Relaxed structures: Sn(100) on N-ended Ta2N(0001) (ε-Fe2N structure)

The metal film is strained to fit the substrate, and the learned potential PET-MAD placed it. DFT then relaxed the substrate's upper half and the film's two nearest planes, with the rest of the film rigid.

The strained film alone (48 Sn atoms), relaxed in r2SCAN+rVV10:
48
Lattice="0 9.1434 0 -13.1973 -4.5717 0 0 0 30.2338" pbc="T T F"
Sn -10.451 1.142 15.829
Sn -7.301 1.239 15.76
Sn -10.495 4.228 15.921
Sn -4.274 0.97 15.981
Sn -2.146 3.252 16.028
Sn -0.246 5.609 16.083
Sn -6.831 -1.712 16.193
Sn -7.343 4.308 16.215
Sn -4.423 5.406 16.177
Sn -2.21 7.895 16.207
Sn -0.021 1.042 16.263
Sn -10.025 -1.877 16.631
Sn -7.559 1.885 18.723
Sn -12.208 -2.151 18.808
Sn -10.218 0.433 18.786
Sn -3.751 1.687 18.811
Sn -10.208 3.691 18.788
Sn -1.575 4.068 18.834
Sn -5.53 4.254 18.812
Sn -8.046 6.099 18.761
Sn -3.335 6.67 18.826
Sn -5.865 -0.69 18.85
Sn -1.207 -0.001 18.881
Sn -12.811 1.964 18.881
Sn -11.529 -1.844 21.748
Sn -6.58 -1.272 21.748
Sn -9.329 0.442 21.748
Sn -0.531 0.442 21.748
Sn -13.178 1.014 21.748
Sn -4.38 1.014 21.748
Sn -7.13 2.728 21.748
Sn -10.979 3.3 21.748
Sn -2.181 3.3 21.748
Sn -4.93 5.014 21.748
Sn -8.779 5.585 21.748
Sn -2.731 7.3 21.748
Sn -12.079 -2.415 24.682
Sn -6.03 -0.701 24.682
Sn -9.879 -0.129 24.682
Sn -1.081 -0.129 24.682
Sn -12.629 1.585 24.682
Sn -3.83 1.585 24.682
Sn -7.68 2.157 24.682
Sn -10.429 3.871 24.682
Sn -1.631 3.871 24.682
Sn -5.48 4.443 24.682
Sn -8.23 6.157 24.682
Sn -3.28 6.728 24.682

The substrate's slab alone (30 N and 60 Ta atoms), relaxed in r2SCAN+rVV10:
90
Lattice="0 9.1434 0 -13.1973 -4.5717 0 0 0 30.2338" pbc="T T F"
Ta -8.837 -2.977 5.501
Ta -11.475 -1.594 5.5
Ta -6.196 -1.594 5.5
Ta -8.715 -0.001 5.504
Ta -3.436 -0.001 5.504
Ta -11.476 1.595 5.501
Ta -6.197 1.595 5.501
Ta -0.919 1.595 5.501
Ta -8.836 2.978 5.5
Ta -3.557 2.978 5.5
Ta -11.354 4.571 5.504
Ta -6.075 4.571 5.504
Ta -0.796 4.571 5.504
Ta -3.558 6.167 5.501
Ta -0.917 7.549 5.5
N -10.557 0 6.625
N -5.278 0 6.625
N 0.001 0 6.625
N -7.918 4.572 6.625
N -2.639 4.572 6.625
Ta -12.324 -3.058 7.87
Ta -9.684 -1.513 7.87
Ta -4.405 -1.513 7.87
Ta -12.306 0 7.868
Ta -7.027 0 7.868
Ta -1.748 0 7.868
Ta -9.684 1.513 7.87
Ta -4.405 1.514 7.87
Ta -12.324 3.058 7.87
Ta -7.045 3.058 7.87
Ta -1.766 3.058 7.87
Ta -9.666 4.572 7.868
Ta -4.387 4.572 7.868
Ta -7.045 6.085 7.87
Ta -1.766 6.085 7.87
N -10.558 -3.048 9.115
N -7.918 -1.524 9.115
N -7.919 1.524 9.115
N -2.639 1.524 9.115
N -10.558 3.048 9.115
N -5.279 3.048 9.115
N 0 3.048 9.115
N -5.279 6.096 9.115
N 0 6.096 9.115
N -2.639 7.619 9.115
Ta -8.803 -3.04 10.377
Ta -11.443 -1.531 10.377
Ta -6.164 -1.531 10.377
Ta -8.788 0 10.378
Ta -3.509 0 10.378
Ta -11.443 1.531 10.377
Ta -6.164 1.531 10.377
Ta -0.885 1.531 10.377
Ta -8.803 3.04 10.377
Ta -3.524 3.04 10.377
Ta -11.427 4.572 10.378
Ta -6.148 4.572 10.378
Ta -0.869 4.572 10.378
Ta -3.524 6.103 10.377
Ta -0.885 7.612 10.377
N -10.558 -0.001 11.552
N -5.279 -0.001 11.552
N 0 -0.001 11.552
N -7.918 4.571 11.552
N -2.639 4.571 11.552
Ta -12.296 -3.01 12.804
Ta -9.656 -1.564 12.804
Ta -12.363 0 12.804
Ta -7.084 0 12.804
Ta -1.805 0 12.804
Ta -9.656 1.562 12.804
Ta -4.377 1.562 12.804
Ta -12.295 3.008 12.804
Ta -7.016 3.008 12.804
Ta -1.737 3.008 12.804
Ta -9.724 4.572 12.804
Ta -4.445 4.571 12.804
Ta -7.017 6.134 12.804
Ta -1.738 6.134 12.804
Ta -4.377 7.579 12.804
N -10.559 -3.048 13.728
N -7.919 -1.524 13.728
N -7.92 1.524 13.728
N -2.64 1.524 13.728
N -10.558 3.048 13.728
N -5.279 3.048 13.728
N 0 3.048 13.728
N -5.28 6.095 13.728
N -0.001 6.095 13.728
N -2.64 7.619 13.728

The strained film alone (48 Sn atoms), relaxed in r2SCAN+rVV10:
48
Lattice="0 9.1434 0 -13.1973 -4.5717 0 0 0 30.2338" pbc="T T F"
Sn -12.98 -4.357 16.321
Sn -6.499 -2.181 16.321
Sn -10.78 -2.071 16.321
Sn -13.097 0.105 16.321
Sn -4.299 0.105 16.321
Sn -8.581 0.215 16.321
Sn -10.898 2.39 16.321
Sn -2.1 2.39 16.321
Sn -6.381 2.501 16.321
Sn -8.698 4.676 16.321
Sn -4.182 4.786 16.321
Sn -1.982 7.072 16.321
Sn -11.877 -3.205 18.98
Sn -5.398 -1.058 18.979
Sn -9.678 -0.92 18.98
Sn -11.997 1.227 18.98
Sn -3.199 1.227 18.979
Sn -7.478 1.366 18.98
Sn -9.797 3.513 18.979
Sn -0.999 3.513 18.979
Sn -5.279 3.652 18.98
Sn -7.598 5.799 18.979
Sn -3.079 5.938 18.98
Sn -0.879 8.224 18.98
Sn -11.112 -2.413 21.865
Sn -6.163 -1.842 21.865
Sn -8.913 -0.128 21.865
Sn -12.762 0.444 21.865
Sn -3.964 0.444 21.865
Sn -6.713 2.158 21.865
Sn -10.562 2.73 21.865
Sn -1.764 2.73 21.865
Sn -4.514 4.444 21.865
Sn -8.363 5.016 21.865
Sn -2.314 6.73 21.865
Sn -0.115 9.016 21.865
Sn -11.662 -2.985 24.799
Sn -5.613 -1.27 24.799
Sn -9.463 -0.699 24.799
Sn -12.212 1.015 24.799
Sn -3.414 1.015 24.799
Sn -7.263 1.587 24.799
Sn -10.013 3.301 24.799
Sn -1.214 3.301 24.799
Sn -5.064 3.873 24.799
Sn -7.813 5.587 24.799
Sn -2.864 6.158 24.799
Sn -0.664 8.444 24.799
